Relaxed crystal structures

CsCrI3 (Pm-3m), relaxed in r2SCAN+rVV10:
{"group": "Pm-3m", "cell": {"a": 5.704}, "sites": [["Cs", "1a", 0, 0, 0], ["Cr", "1b", 0.5, 0.5, 0.5], ["I", "3c", 0, 0.5, 0.5]]}

Cs2NiVI6 (Fm-3m), relaxed in r2SCAN+rVV10:
{"group": "Fm-3m", "cell": {"a": 11.312}, "sites": [["Cs", "8c", 0.25, 0.25, 0.25], ["Ni", "4a", 0, 0, 0], ["V", "4b", 0.5, 0.5, 0.5], ["I", "24e", 0.2458, 0, 0]]}

Cs2MnI6 (Fm-3m), relaxed in r2SCAN+rVV10:
{"group": "Fm-3m", "cell": {"a": 11.301}, "sites": [["Cs", "8c", 0.25, 0.25, 0.25], ["Mn", "4a", 0, 0, 0], ["I", "24e", 0.2409, 0, 0]]}

CsNiCrI6 (F-43m), relaxed in r2SCAN+rVV10:
{"group": "F-43m", "cell": {"a": 11.083}, "sites": [["Cs", "4c", 0.25, 0.25, 0.25], ["Ni", "4a", 0, 0, 0], ["Cr", "4b", 0.5, 0.5, 0.5], ["I", "24f", 0.2486, 0, 0]]}

CsTiI3 (I4/mcm), relaxed in r2SCAN+rVV10:
{"group": "I4/mcm", "cell": {"a": 8.145, "c": 11.706}, "sites": [["Cs", "4b", 0, 0.5, 0.25], ["Ti", "4c", 0, 0, 0], ["I", "4a", 0, 0, 0.25], ["I", "8h", 0.2186, 0.7186, 0]]}

NiCrI5 (Cm), relaxed in r2SCAN+rVV10:
{"group": "Cm", "cell": {"a": 13.47, "b": 3.941, "c": 9.727, "beta": 120.93}, "sites": [["Ni", "2a", 0, 0, 0], ["Cr", "2a", 0.5969, 0, 0.4078], ["I", "2a", 0.7936, 0, 0.6961], ["I", "2a", 0.1873, 0, 0.3046], ["I", "2a", 0.5895, 0, 0.9123], ["I", "2a", 0.4061, 0, 0.0994], ["I", "2a", 0.0017, 0, 0.4958]]}

CsVI3 (Pm-3m), relaxed in r2SCAN+rVV10:
{"group": "Pm-3m", "cell": {"a": 5.719}, "sites": [["Cs", "1a", 0, 0, 0], ["V", "1b", 0.5, 0.5, 0.5], ["I", "3c", 0, 0.5, 0.5]]}

Cs2NiVI6 (Fm-3m), relaxed in r2SCAN+U:
{"group": "Fm-3m", "cell": {"a": 11.48}, "sites": [["Cs", "8c", 0.25, 0.25, 0.25], ["Ni", "4a", 0, 0, 0], ["V", "4b", 0.5, 0.5, 0.5], ["I", "24e", 0.2459, 0, 0]]}
